Relaxed structures: Pnma Ni2Si(001) on P63/mmc K3Sb(10-11)

4 cells of Ni2Si(001) on 1 of K3Sb(10-11), with [1-10] along [1-210]; the film is strained by +1.3% and −2.5% in the plane and +0.6% along its normal. The learned potential PET-MAD placed the film on the substrate, for up to three pairs of terminations. DFT then relaxed up to 6 Å on each side of the interface, with the rest of the substrate held and the rest of the film rigid, and the same atoms of each slab alone.

The interface (30 K, 64 Ni, 10 Sb and 32 Si atoms), relaxed in r2SCAN+rVV10:
136
Lattice="6.0301 0 0 -3.015 11.8999 0 0 0 50.4" pbc="T T F"
K -0.014 7.343 7.148
K 3.014 10.75 7.361
K 3.013 2.53 7.5
Sb -0.003 4.273 8.58
Sb -0.002 10.631 9.08
K 3.011 5.35 9.861
K -0.002 1.24 10.131
K 0.001 7.486 10.899
K 3.011 9.811 11.415
K 3.015 0.331 12.327
K 0 4.295 12.328
Sb 3.015 6.663 13.109
Sb 0 1.095 13.891
K 3.015 3.463 14.671
K 0 7.427 14.673
K 3.015 9.795 15.453
K 3.015 0.254 16.238
K 0 2.623 17.019
K 3.015 6.586 17.021
Sb 0 8.954 17.801
Sb 3.015 3.387 18.583
K 0 5.755 19.364
K 3.015 9.718 19.365
K 3.015 0.187 20.146
K 0 2.546 20.931
K 3.015 4.914 21.712
K 0 8.878 21.713
Sb 3.015 11.246 22.494
Sb 0 5.678 23.276
K 3.015 0.11 24.058
K 3.015 8.046 24.056
K -0.009 2.304 24.674
K 2.991 4.535 25.013
Sb 2.944 1.699 27.042
K 0.088 6.833 27.046
K 3.012 11.559 27.011
K 0.048 10.254 28.057
K -0.138 2.669 28.285
K 3.119 5.061 28.288
Sb 3.089 8.382 28.263
Ni 3.15 1.321 29.806
Ni -1.373 7.309 30.033
Ni 2.491 10.155 30.06
Ni 0.86 4.277 30.302
Si 5.127 0.421 30.579
Si 0.606 6.434 30.604
Si 2.85 3.364 30.742
Si -1.525 9.459 30.716
Ni 2.421 7.819 30.941
Ni 4.668 4.839 31.049
Ni 0.903 1.879 31.077
Ni 0.239 10.865 31.068
Ni 4.56 2.324 31.785
Ni 0.09 8.324 31.832
Ni -2.165 11.362 31.826
Ni 2.355 5.392 31.861
Si 2.629 0.867 32.148
Si 4.101 6.768 32.198
Si 1.841 9.72 32.224
Si 0.222 3.716 32.343
Ni 4.661 0.046 32.927
Ni 0.133 5.984 32.928
Ni -2.129 8.978 32.916
Ni 2.367 3.039 32.979
Ni 2.012 7.505 33.448
Ni 0.484 1.542 33.524
Ni 4.263 4.521 33.515
Ni -0.249 10.461 33.498
Si 4.436 2.291 34.137
Si -0.064 8.247 34.144
Si -2.333 11.216 34.137
Si 2.185 5.285 34.153
Ni 2.68 0.879 34.509
Ni 4.193 6.848 34.523
Ni 1.939 9.813 34.533
Ni 0.432 3.874 34.574
Ni 5.109 0.449 35.38
Ni 2.853 3.428 35.393
Ni 0.588 6.411 35.374
Ni -1.672 9.375 35.374
Si 1.082 2.013 35.751
Si -1.179 4.988 35.751
Si 2.59 7.963 35.751
Si 0.328 10.938 35.751
Ni 5.053 2.787 36.418
Ni 2.792 5.762 36.418
Ni 0.531 8.737 36.418
Ni -1.731 11.712 36.418
Ni 3.168 1.297 37.005
Ni 0.907 4.272 37.005
Ni -1.354 7.247 37.005
Ni 2.415 10.222 37.005
Si 5.226 0.523 37.672
Si 2.965 3.498 37.672
Si 0.703 6.473 37.672
Si -1.558 9.448 37.672
Ni 0.97 1.957 38.058
Ni 4.739 4.932 38.058
Ni 2.477 7.907 38.058
Ni 0.216 10.882 38.058
Ni 4.599 2.407 38.877
Ni 2.338 5.382 38.877
Ni 0.077 8.357 38.877
Ni -2.185 11.332 38.877
Si 2.605 0.855 39.281
Si 0.344 3.83 39.281
Si 4.113 6.805 39.281
Si 1.852 9.78 39.281
Ni 4.674 0.093 39.935
Ni 2.412 3.068 39.935
Ni 0.151 6.043 39.935
Ni -2.11 9.018 39.935
Ni 0.532 1.585 40.467
Ni 4.3 4.56 40.467
Ni 2.039 7.535 40.467
Ni -0.222 10.51 40.467
Si 4.485 2.333 41.168
Si 2.223 5.308 41.168
Si -0.038 8.283 41.168
Si -2.299 11.258 41.168
Ni 2.74 0.947 41.608
Ni 0.479 3.921 41.608
Ni 4.248 6.896 41.608
Ni 1.986 9.871 41.608
Ni 5.093 0.439 42.38
Ni 2.832 3.414 42.38
Ni 0.571 6.389 42.38
Ni -1.691 9.364 42.38
Si 1.034 1.98 42.773
Si -1.227 4.955 42.773
Si 2.542 7.93 42.773
Si 0.28 10.905 42.773
Ni 5.03 2.769 43.285
Ni 2.769 5.744 43.285
Ni 0.507 8.719 43.285
Ni -1.754 11.694 43.285

The strained slab of Pnma Ni2Si(001) alone (64 Ni and 32 Si atoms), relaxed in r2SCAN+rVV10:
96
Lattice="6.0301 0 0 -3.015 11.8999 0 0 0 26.88" pbc="T T F"
Ni 3.091 1.214 6.86
Ni 0.83 4.189 6.86
Ni -1.431 7.164 6.861
Ni 2.338 10.139 6.86
Si 5.145 0.44 7.33
Si 2.884 3.415 7.33
Si 0.623 6.391 7.33
Si -1.638 9.366 7.33
Ni 0.889 1.861 7.77
Ni 4.658 4.836 7.77
Ni 2.397 7.811 7.77
Ni 0.136 10.787 7.77
Ni 4.572 2.372 8.53
Ni 2.311 5.347 8.53
Ni 0.05 8.322 8.531
Ni -2.211 11.297 8.53
Si 2.541 0.785 8.973
Si 0.279 3.76 8.973
Si 4.048 6.735 8.973
Si 1.787 9.71 8.973
Ni 4.634 0.047 9.658
Ni 2.373 3.022 9.658
Ni 0.112 5.997 9.658
Ni -2.149 8.972 9.658
Ni 0.48 1.533 10.224
Ni 4.249 4.507 10.224
Ni 1.988 7.483 10.224
Ni -0.273 10.457 10.224
Si 4.426 2.281 10.855
Si 2.165 5.256 10.855
Si -0.097 8.231 10.855
Si -2.358 11.206 10.855
Ni 2.668 0.878 11.263
Ni 0.407 3.853 11.263
Ni 4.175 6.828 11.263
Ni 1.914 9.803 11.263
Ni 5.088 0.436 12.101
Ni 2.827 3.411 12.101
Ni 0.566 6.386 12.101
Ni -1.695 9.361 12.101
Si 1.057 1.996 12.477
Si -1.204 4.971 12.477
Si 2.565 7.946 12.477
Si 0.303 10.921 12.477
Ni 5.028 2.769 13.143
Ni 2.767 5.744 13.143
Ni 0.506 8.719 13.143
Ni -1.755 11.694 13.143
Ni 3.144 1.28 13.73
Ni 0.882 4.255 13.73
Ni -1.379 7.229 13.73
Ni 2.39 10.204 13.73
Si 5.201 0.505 14.398
Si 2.94 3.481 14.398
Si 0.678 6.455 14.398
Si -1.583 9.43 14.398
Ni 0.945 1.94 14.783
Ni 4.714 4.915 14.783
Ni 2.452 7.889 14.783
Ni 0.191 10.864 14.783
Ni 4.574 2.389 15.602
Ni 2.313 5.364 15.602
Ni 0.052 8.339 15.602
Ni -2.21 11.314 15.602
Si 2.58 0.837 16.007
Si 0.319 3.812 16.007
Si 4.088 6.787 16.007
Si 1.827 9.762 16.007
Ni 4.649 0.075 16.661
Ni 2.387 3.05 16.661
Ni 0.126 6.025 16.661
Ni -2.135 9 16.661
Ni 0.507 1.568 17.192
Ni 4.276 4.543 17.192
Ni 2.014 7.518 17.192
Ni -0.247 10.492 17.192
Si 4.46 2.316 17.893
Si 2.198 5.291 17.893
Si -0.063 8.266 17.893
Si -2.324 11.241 17.893
Ni 2.715 0.929 18.333
Ni 0.454 3.904 18.333
Ni 4.223 6.879 18.333
Ni 1.962 9.854 18.333
Ni 5.068 0.422 19.106
Ni 2.807 3.397 19.106
Ni 0.546 6.372 19.106
Ni -1.716 9.347 19.106
Si 1.009 1.963 19.498
Si 4.778 4.938 19.498
Si 2.517 7.912 19.498
Si 0.256 10.887 19.498
Ni 5.005 2.752 20.011
Ni 2.744 5.727 20.011
Ni 0.482 8.702 20.011
Ni -1.779 11.677 20.011

The interface (30 K, 64 Ni, 10 Sb and 32 Si atoms), relaxed in r2SCAN+rVV10:
136
Lattice="6.0301 0 0 -3.015 11.8999 0 0 0 50.4" pbc="T T F"
K -0.014 7.343 6.765
K 3.014 10.75 6.978
K 3.013 2.53 7.117
Sb -0.003 4.273 8.197
Sb -0.002 10.631 8.697
K 3.011 5.35 9.478
K -0.002 1.24 9.748
K 0.001 7.486 10.516
K 3.011 9.811 11.032
K 3.015 0.331 11.944
K 0 4.295 11.945
Sb 3.015 6.663 12.726
Sb 0 1.095 13.508
K 3.015 3.463 14.288
K 0 7.427 14.29
K 3.015 9.795 15.07
K 3.015 0.254 15.855
K 0 2.623 16.636
K 3.015 6.586 16.637
Sb 0 8.954 17.418
Sb 3.015 3.387 18.2
K 0 5.755 18.981
K 3.015 9.718 18.982
K 3.015 0.187 19.763
K 0 2.546 20.548
K 3.015 4.914 21.328
K 0 8.878 21.33
Sb 3.015 11.246 22.111
Sb 0 5.678 22.893
K 3.015 0.11 23.675
K 3.015 8.046 23.673
K -0.015 2.468 24.461
K 2.985 4.849 24.894
K -2.727 11.183 26.284
Sb 3.049 1.82 26.509
K -0.173 6.992 27.685
Sb 2.888 8.143 28.438
K 0.034 2.307 28.512
K 2.829 4.67 28.484
K 0.557 11.111 28.604
Si -0.545 5.282 30.598
Si 1.551 8.411 30.608
Si 3.144 2.282 30.696
Si -2.216 11.259 30.651
Ni 3.557 6.838 30.837
Ni 5.01 0.831 31.086
Ni 1.322 3.77 31.073
Ni -0.308 9.758 31.082
Ni 3.692 4.31 31.736
Ni -0.092 7.265 31.712
Ni 1.359 1.323 31.804
Ni 2.06 10.299 31.826
Si 1.902 5.745 32.039
Si -0.417 2.77 32.118
Si -1.915 8.641 32.129
Si 0.269 11.7 32.104
Ni -0.121 4.938 32.843
Ni 2.096 7.905 32.798
Ni 3.612 1.945 32.913
Ni -1.712 10.834 32.869
Ni 3.999 6.408 33.33
Ni 5.512 0.451 33.472
Ni 1.748 3.425 33.473
Ni 0.219 9.36 33.467
Si 1.558 1.199 34.105
Si 3.822 4.192 34.064
Si 0.043 7.144 34.055
Si 2.305 10.114 34.11
Ni 1.83 5.748 34.422
Ni 0.307 11.675 34.445
Ni -0.448 2.774 34.458
Ni -1.958 8.692 34.456
Ni 3.165 2.33 35.325
Ni -0.613 5.307 35.287
Ni 1.663 8.242 35.296
Ni -2.109 11.239 35.317
Si 4.915 0.916 35.695
Si 1.149 3.903 35.692
Si 3.433 6.84 35.668
Si -0.356 9.831 35.696
Ni 0.969 1.666 36.35
Ni 3.23 4.641 36.35
Ni -0.539 7.616 36.35
Ni 1.722 10.591 36.35
Ni 2.853 0.176 36.935
Ni 5.114 3.151 36.935
Ni 1.345 6.126 36.935
Ni 3.606 9.101 36.935
Si 3.055 2.379 37.603
Si -0.714 5.354 37.603
Si 1.547 8.329 37.603
Si -2.222 11.304 37.603
Ni 5.05 0.838 37.991
Ni 1.281 3.813 37.991
Ni 3.543 6.788 37.991
Ni -0.226 9.763 37.991
Ni 1.414 1.291 38.807
Ni 3.676 4.266 38.807
Ni -0.093 7.241 38.807
Ni 2.168 10.216 38.807
Si -0.363 2.72 39.175
Si 1.898 5.694 39.175
Si -1.871 8.669 39.175
Si 0.391 11.645 39.175
Ni 3.592 1.958 39.875
Ni -0.177 4.933 39.875
Ni 2.084 7.908 39.875
Ni -1.685 10.883 39.875
Ni 5.481 0.473 40.442
Ni 1.713 3.448 40.442
Ni 3.974 6.423 40.442
Ni 0.205 9.398 40.442
Si 1.52 1.232 41.106
Si 3.782 4.207 41.106
Si 0.013 7.182 41.106
Si 2.274 10.157 41.106
Ni -0.488 2.797 41.417
Ni 1.773 5.772 41.417
Ni -1.995 8.747 41.417
Ni 0.266 11.722 41.417
Ni 3.119 2.357 42.349
Ni -0.649 5.332 42.349
Ni 1.612 8.307 42.349
Ni -2.157 11.282 42.349
Si 4.867 0.965 42.894
Si 1.098 3.94 42.894
Si 3.359 6.915 42.894
Si -0.409 9.89 42.894
Ni 0.937 1.699 43.242
Ni 3.198 4.674 43.242
Ni -0.571 7.649 43.242
Ni 1.69 10.624 43.242
Ni 2.79 0.234 43.673
Ni 5.051 3.208 43.673
Ni 1.283 6.183 43.673
Ni 3.544 9.158 43.673

The strained slab of Pnma Ni2Si(001) alone (64 Ni and 32 Si atoms), relaxed in r2SCAN+rVV10:
96
Lattice="6.0301 0 0 -3.015 11.8999 0 0 0 26.88" pbc="T T F"
Si 3.142 2.357 6.904
Si -0.627 5.332 6.904
Si 1.634 8.307 6.904
Si -2.134 11.282 6.904
Ni 5.033 0.849 7.247
Ni 1.264 3.824 7.247
Ni 3.525 6.799 7.247
Ni -0.244 9.774 7.247
Ni 1.389 1.347 8
Ni 3.65 4.322 8
Ni -0.119 7.297 8
Ni 2.142 10.272 8
Si -0.406 2.756 8.327
Si 1.856 5.731 8.327
Si -1.913 8.706 8.327
Si 0.348 11.681 8.327
Ni 3.62 1.943 9.11
Ni -0.149 4.918 9.11
Ni 2.112 7.893 9.11
Ni -1.656 10.868 9.11
Ni 5.514 0.449 9.669
Ni 1.745 3.424 9.669
Ni 4.006 6.399 9.669
Ni 0.238 9.374 9.669
Si 1.561 1.203 10.312
Si 3.822 4.178 10.312
Si 0.053 7.153 10.312
Si 2.315 10.128 10.312
Ni -0.44 2.761 10.679
Ni 1.821 5.736 10.679
Ni -1.947 8.711 10.679
Ni 0.314 11.686 10.679
Ni 3.164 2.325 11.546
Ni -0.605 5.3 11.546
Ni 1.657 8.275 11.546
Ni -2.112 11.25 11.546
Si 4.924 0.915 11.918
Si 1.155 3.89 11.918
Si 3.416 6.865 11.918
Si -0.353 9.84 11.918
Ni 0.971 1.671 12.583
Ni 3.232 4.646 12.583
Ni -0.537 7.621 12.583
Ni 1.724 10.596 12.583
Ni 2.854 0.181 13.168
Ni 5.116 3.156 13.168
Ni 1.347 6.131 13.168
Ni 3.608 9.106 13.168
Si 3.057 2.384 13.836
Si -0.712 5.359 13.836
Si 1.549 8.334 13.836
Si -2.22 11.309 13.836
Ni 5.052 0.843 14.223
Ni 1.283 3.817 14.223
Ni 3.545 6.793 14.223
Ni -0.224 9.768 14.223
Ni 1.416 1.296 15.04
Ni 3.678 4.271 15.04
Ni -0.091 7.246 15.04
Ni 2.17 10.221 15.04
Si -0.361 2.724 15.407
Si 1.9 5.699 15.407
Si -1.869 8.674 15.407
Si 0.393 11.649 15.407
Ni 3.594 1.963 16.108
Ni -0.175 4.938 16.108
Ni 2.086 7.913 16.108
Ni -1.683 10.888 16.108
Ni 5.483 0.478 16.674
Ni 1.714 3.453 16.674
Ni 3.976 6.428 16.674
Ni 0.207 9.403 16.674
Si 1.522 1.237 17.338
Si 3.784 4.212 17.338
Si 0.015 7.187 17.338
Si 2.276 10.162 17.338
Ni -0.486 2.802 17.649
Ni 1.775 5.777 17.649
Ni -1.994 8.752 17.649
Ni 0.268 11.727 17.649
Ni 3.121 2.362 18.581
Ni -0.648 5.337 18.581
Ni 1.614 8.312 18.581
Ni -2.155 11.287 18.581
Si 4.869 0.97 19.127
Si 1.1 3.945 19.127
Si 3.361 6.92 19.127
Si -0.408 9.895 19.127
Ni 0.939 1.704 19.475
Ni 3.2 4.679 19.475
Ni -0.569 7.654 19.475
Ni 1.692 10.629 19.475
Ni 2.792 0.238 19.906
Ni 5.053 3.213 19.906
Ni 1.285 6.188 19.906
Ni 3.546 9.163 19.906
